Relaxed crystal structures

TbAgAl2 (Cmcm), relaxed in r2SCAN:
{"group": "Cmcm", "cell": {"a": 4.504, "b": 10.351, "c": 6.77}, "sites": [["Tb", "4c", 0, 0.0852, 0.25], ["Ag", "4c", 0, 0.7946, 0.25], ["Al", "8f", 0, 0.3762, 0.0536]]}

TbCuGa2 (Cmcm), relaxed in r2SCAN:
{"group": "Cmcm", "cell": {"a": 4.312, "b": 10.022, "c": 6.51}, "sites": [["Tb", "4c", 0, 0.0895, 0.25], ["Cu", "4c", 0, 0.7971, 0.25], ["Ga", "8f", 0, 0.3735, 0.0535]]}

TbAgIn2 (Cmcm), relaxed in r2SCAN:
{"group": "Cmcm", "cell": {"a": 4.655, "b": 11.012, "c": 7.227}, "sites": [["Tb", "4c", 0, 0.0839, 0.25], ["Ag", "4c", 0, 0.7981, 0.25], ["In", "8f", 0, 0.3721, 0.0463]]}

TbAuIn2 (Cmcm), relaxed in r2SCAN:
{"group": "Cmcm", "cell": {"a": 4.565, "b": 10.873, "c": 7.373}, "sites": [["Tb", "4c", 0, 0.0787, 0.25], ["Au", "4c", 0, 0.7922, 0.25], ["In", "8f", 0, 0.3707, 0.0476]]}

Tb4Cu4Ga8H (P2), no spin, relaxed in r2SCAN:
{"group": "P2", "cell": {"a": 6.56, "b": 4.319, "c": 10.08, "beta": 91.6}, "sites": [["Tb", "2e", 0.2552, 0, 0.5881], ["Tb", "2e", 0.2588, 0.4965, 0.0903], ["Cu", "2e", 0.253, 0.9973, 0.2966], ["Cu", "2e", 0.2678, 0.5066, 0.7906], ["Ga", "2e", 0.0493, 0.0168, 0.8645], ["Ga", "2e", 0.0491, 0.5013, 0.3722], ["Ga", "2e", 0.4381, 0.0003, 0.8767], ["Ga", "2e", 0.44, 0.4979, 0.3777], ["H", "1a", 0, 0.6944, 0]]}

Tb2Ag2GaAl3 (P2/m), no spin, relaxed in r2SCAN:
{"group": "P2/m", "cell": {"a": 6.703, "b": 4.516, "c": 10.365, "beta": 90.56}, "sites": [["Tb", "2m", 0.2466, 0, 0.4117], ["Tb", "2n", 0.2479, 0.5, 0.9119], ["Ag", "2m", 0.2522, 0, 0.7038], ["Ag", "2n", 0.2461, 0.5, 0.2047], ["Ga", "2m", 0.0494, 0, 0.1198], ["Al", "2m", 0.4415, 0, 0.1219], ["Al", "2n", 0.0561, 0.5, 0.6211], ["Al", "2n", 0.4494, 0.5, 0.6237]]}

Tb4Ag4Ga2Al6H (P2), no spin, relaxed in r2SCAN:
{"group": "P2", "cell": {"a": 6.759, "b": 4.524, "c": 10.404, "beta": 89.65}, "sites": [["Tb", "2e", 0.2489, 0, 0.4132], ["Tb", "2e", 0.25, 0.5055, 0.9121], ["Ag", "2e", 0.2521, 0.0041, 0.7047], ["Ag", "2e", 0.2613, 0.4907, 0.21], ["Ga", "2e", 0.0519, -0.0186, 0.127], ["Al", "2e", 0.439, -0.0018, 0.1208], ["Al", "2e", 0.0532, 0.5004, 0.6219], ["Al", "2e", 0.4439, 0.503, 0.6206], ["H", "1a", 0, 0.309, 0]]}

Tb4Ag4Al8H (P2), no spin, relaxed in r2SCAN:
{"group": "P2", "cell": {"a": 6.805, "b": 4.503, "c": 10.38, "beta": 89.25}, "sites": [["Tb", "2e", 0.2515, 0, 0.4166], ["Tb", "2e", 0.2525, 0.5034, 0.9163], ["Ag", "2e", 0.2502, 0.0025, 0.7079], ["Ag", "2e", 0.2616, 0.4932, 0.2105], ["Al", "2e", 0.0542, 0.9859, 0.1277], ["Al", "2e", 0.4431, -0.0011, 0.1224], ["Al", "2e", 0.0518, 0.5002, 0.625], ["Al", "2e", 0.4422, 0.5017, 0.6215], ["H", "1a", 0, 0.2819, 0]]}

TbAuGa2 (Cmcm), relaxed in r2SCAN:
{"group": "Cmcm", "cell": {"a": 4.492, "b": 10.275, "c": 6.609}, "sites": [["Tb", "4c", 0, 0.0915, 0.25], ["Au", "4c", 0, 0.7974, 0.25], ["Ga", "8f", 0, 0.3806, 0.0519]]}

TbAuAl2 (Cmcm), relaxed in r2SCAN:
{"group": "Cmcm", "cell": {"a": 4.421, "b": 10.294, "c": 6.801}, "sites": [["Tb", "4c", 0, 0.0777, 0.25], ["Au", "4c", 0, 0.7906, 0.25], ["Al", "8f", 0, 0.3707, 0.053]]}

TbAgGa2 (Cmcm), relaxed in r2SCAN:
{"group": "Cmcm", "cell": {"a": 4.521, "b": 10.382, "c": 6.591}, "sites": [["Tb", "4c", 0, 0.0956, 0.25], ["Ag", "4c", 0, 0.7997, 0.25], ["Ga", "8f", 0, 0.3834, 0.053]]}
